Relaxed structures from a DFT study of these cases:
- pseudomorphic Pt on W(100)
- Pt (Fm-3m)

They can include metastable forms and reference structures, such as a clean host or a free molecule. Learned potentials proposed many of the starting structures, and made any amorphous part.

Whole layers (PtW10, net moment 0.8 μB), relaxed in r2SCAN+rVV10 with the first 2 atoms held:
11
Lattice="3.1616 0 0 0 3.1616 0 0 0 36.2" pbc="T T F"
W 0 0 2
W 1.581 1.581 3.581
W 0 0 5.149
W 1.581 1.581 6.738
W 0 0 8.302
W 1.581 1.581 9.899
W 0 0 11.462
W 1.581 1.581 13.056
W 0 0 14.627
W 1.581 1.581 16.174
Pt 0 0 17.604

Whole layers (PtW10), relaxed in PBEsol with the first 2 atoms held:
11
Lattice="3.1545 0 0 0 3.1545 0 0 0 36.1185" pbc="T T F"
W 0 0 1.996
W 1.577 1.577 3.573
W 0 0 5.134
W 1.577 1.577 6.721
W 0 0 8.283
W 1.577 1.577 9.876
W 0 0 11.435
W 1.577 1.577 13.03
W 0 0 14.591
W 1.577 1.577 16.138
Pt 0 0 17.562

Whole layers (PtW10), relaxed in rev-vdW-DF2 with the first 2 atoms held:
11
Lattice="3.172 0 0 0 3.172 0 0 0 36.3191" pbc="T T F"
W 0 0 2.007
W 1.586 1.586 3.593
W 0 0 5.164
W 1.586 1.586 6.759
W 0 0 8.329
W 1.586 1.586 9.931
W 0 0 11.498
W 1.586 1.586 13.101
W 0 0 14.672
W 1.586 1.586 16.223
Pt 0 0 17.683

Whole layers (PtW10), relaxed in RPBE with the first 2 atoms held:
11
Lattice="3.1975 0 0 0 3.1975 0 0 0 36.6112" pbc="T T F"
W 0 0 2.023
W 1.599 1.599 3.621
W 0 0 5.207
W 1.599 1.599 6.814
W 0 0 8.396
W 1.599 1.599 10.011
W 0 0 11.591
W 1.598 1.598 13.203
W 3.197 3.197 14.79
W 1.598 1.598 16.352
Pt 3.197 3.197 17.827

Whole layers (Pt2W10, net moment 0.8 μB), relaxed in r2SCAN+rVV10 with the first 2 atoms held:
12
Lattice="3.1616 0 0 0 3.1616 0 0 0 36.2" pbc="T T F"
W 0 0 2
W 1.581 1.581 3.581
W 0 0 5.147
W 1.581 1.581 6.738
W 0 0 8.302
W 1.581 1.581 9.901
W 0 0 11.459
W 1.581 1.581 13.061
W 0 0 14.625
W 1.581 1.581 16.217
Pt 0 0 17.534
Pt 1.581 1.581 19.048

Whole layers (Pt2W10), relaxed in PBEsol with the first 2 atoms held:
12
Lattice="3.1545 0 0 0 3.1545 0 0 0 36.1185" pbc="T T F"
W 0 0 1.996
W 1.577 1.577 3.573
W 0 0 5.132
W 1.577 1.577 6.72
W 0 0 8.281
W 1.577 1.577 9.875
W 0 0 11.429
W 1.577 1.577 13.032
W 3.154 3.154 14.587
W 1.577 1.577 16.176
Pt 3.154 3.154 17.495
Pt 1.577 1.577 18.998

Whole layers (Pt2W10), relaxed in rev-vdW-DF2 with the first 2 atoms held:
12
Lattice="3.172 0 0 0 3.172 0 0 0 36.3191" pbc="T T F"
W 0 0 2.007
W 1.586 1.586 3.593
W 0 0 5.162
W 1.586 1.586 6.759
W 0 0 8.328
W 1.586 1.586 9.932
W 0 0 11.494
W 1.586 1.586 13.106
W 0 0 14.669
W 1.586 1.586 16.263
Pt 0 0 17.599
Pt 1.586 1.586 19.133

Whole layers (Pt2W10), relaxed in RPBE with the first 2 atoms held:
12
Lattice="3.1975 0 0 0 3.1975 0 0 0 36.6112" pbc="T T F"
W 0 0 2.023
W 1.599 1.599 3.621
W 0 0 5.207
W 1.599 1.599 6.814
W 0 0 8.396
W 1.599 1.599 10.013
W 0 0 11.588
W 1.599 1.599 13.21
W 0 0 14.788
W 1.599 1.599 16.397
Pt 0 0 17.738
Pt 1.599 1.599 19.288

Whole layers (Pt3W10, net moment 0.8 μB), relaxed in r2SCAN+rVV10 with the first 2 atoms held:
13
Lattice="3.1616 0 0 0 3.1616 0 0 0 36.2" pbc="T T F"
W 0 0 2
W 1.581 1.581 3.581
W 0 0 5.151
W 1.581 1.581 6.737
W 0 0 8.306
W 1.581 1.581 9.9
W 0 0 11.465
W 1.581 1.581 13.06
W 0 0 14.634
W 1.581 1.581 16.187
Pt 0 0 17.543
Pt 1.581 1.581 19.116
Pt 0 0 20.578

Whole layers (Pt3W10), relaxed in PBEsol with the first 2 atoms held:
13
Lattice="3.1545 0 0 0 3.1545 0 0 0 36.1185" pbc="T T F"
W 0 0 1.995
W 1.577 1.577 3.573
W 0 0 5.136
W 1.577 1.577 6.72
W 0 0 8.285
W 1.577 1.577 9.873
W 0 0 11.435
W 1.577 1.577 13.031
W 0 0 14.597
W 1.577 1.577 16.147
Pt 0 0 17.506
Pt 1.577 1.577 19.067
Pt 0 0 20.522

Whole layers (Pt3W10), relaxed in rev-vdW-DF2 with the first 2 atoms held:
13
Lattice="3.172 0 0 0 3.172 0 0 0 36.3191" pbc="T T F"
W 0 0 2.007
W 1.586 1.586 3.593
W 0 0 5.166
W 1.586 1.586 6.759
W 0 0 8.333
W 1.586 1.586 9.93
W 0 0 11.5
W 1.586 1.586 13.104
W 0 0 14.68
W 1.586 1.586 16.236
Pt 0 0 17.612
Pt 1.586 1.586 19.202
Pt 0 0 20.692

Whole layers (Pt3W10), relaxed in RPBE with the first 2 atoms held:
13
Lattice="3.1975 0 0 0 3.1975 0 0 0 36.6112" pbc="T T F"
W 0 0 2.023
W 1.599 1.599 3.621
W 0 0 5.209
W 1.599 1.599 6.813
W 0 0 8.398
W 1.599 1.599 10.009
W 0 0 11.591
W 1.599 1.599 13.206
W 0 0 14.795
W 1.599 1.599 16.365
Pt 0 0 17.747
Pt 1.599 1.599 19.362
Pt 0 0 20.872

Whole layers (PtW10, net moment 0.7 μB), relaxed in r2SCAN+rVV10 with the first 2 atoms held:
11
Lattice="3.1616 0 0 0 3.1616 0 0 0 36.2" pbc="T T F"
W 0 0 2
W 1.581 1.581 3.581
W 0 0 5.153
W 1.581 1.581 6.738
W 0 0 8.305
W 1.581 1.581 9.893
W 0 0 11.45
W 1.581 1.581 13.063
W 0 0 14.557
Pt 1.581 1.581 16.177
W 0 0 17.427

Whole layers (PtW10), relaxed in PBEsol with the first 2 atoms held:
11
Lattice="3.1545 0 0 0 3.1545 0 0 0 36.1185" pbc="T T F"
W 0 0 1.996
W 1.577 1.577 3.573
W 0 0 5.137
W 1.577 1.577 6.721
W 0 0 8.286
W 1.577 1.577 9.868
W 0 0 11.427
W 1.577 1.577 13.031
W 0 0 14.525
Pt 1.577 1.577 16.157
W 0 0 17.421

Whole layers (PtW10), relaxed in rev-vdW-DF2 with the first 2 atoms held:
11
Lattice="3.172 0 0 0 3.172 0 0 0 36.3191" pbc="T T F"
W 0 0 2.007
W 1.586 1.586 3.593
W 0 0 5.167
W 1.586 1.586 6.76
W 0 0 8.333
W 1.586 1.586 9.925
W 0 0 11.49
W 1.586 1.586 13.107
W 0 0 14.604
Pt 1.586 1.586 16.265
W 0 0 17.544

Whole layers (PtW10), relaxed in RPBE with the first 2 atoms held:
11
Lattice="3.1975 0 0 0 3.1975 0 0 0 36.6112" pbc="T T F"
W 0 0 2.023
W 1.599 1.599 3.621
W 0 0 5.211
W 1.599 1.599 6.814
W 0 0 8.399
W 1.599 1.599 10.005
W 0 0 11.58
W 1.599 1.599 13.212
W 0 0 14.721
Pt 1.599 1.599 16.398
W 0 0 17.666
